Relaxed crystal structures

LiAlCr4O8 (F-43m), relaxed in r2SCAN+U:
{"group": "F-43m", "cell": {"a": 8.197}, "sites": [["Li", "4a", 0, 0, 0], ["Al", "4d", 0.75, 0.75, 0.75], ["Cr", "16e", 0.3725, 0.3725, 0.3725], ["O", "16e", 0.136, 0.136, 0.136], ["O", "16e", 0.6226, 0.6226, 0.6226]]}

NaAlCr4O8 (F-43m), relaxed in r2SCAN+U:
{"group": "F-43m", "cell": {"a": 8.352}, "sites": [["Na", "4a", 0, 0, 0], ["Al", "4d", 0.75, 0.75, 0.75], ["Cr", "16e", 0.3725, 0.3725, 0.3725], ["O", "16e", 0.1429, 0.1429, 0.1429], ["O", "16e", 0.6233, 0.6233, 0.6233]]}

LiGaCr4O8 (F-43m), relaxed in r2SCAN+U:
{"group": "F-43m", "cell": {"a": 8.258}, "sites": [["Li", "4a", 0, 0, 0], ["Ga", "4d", 0.75, 0.75, 0.75], ["Cr", "16e", 0.3719, 0.3719, 0.3719], ["O", "16e", 0.1364, 0.1364, 0.1364], ["O", "16e", 0.6189, 0.6189, 0.6189]]}
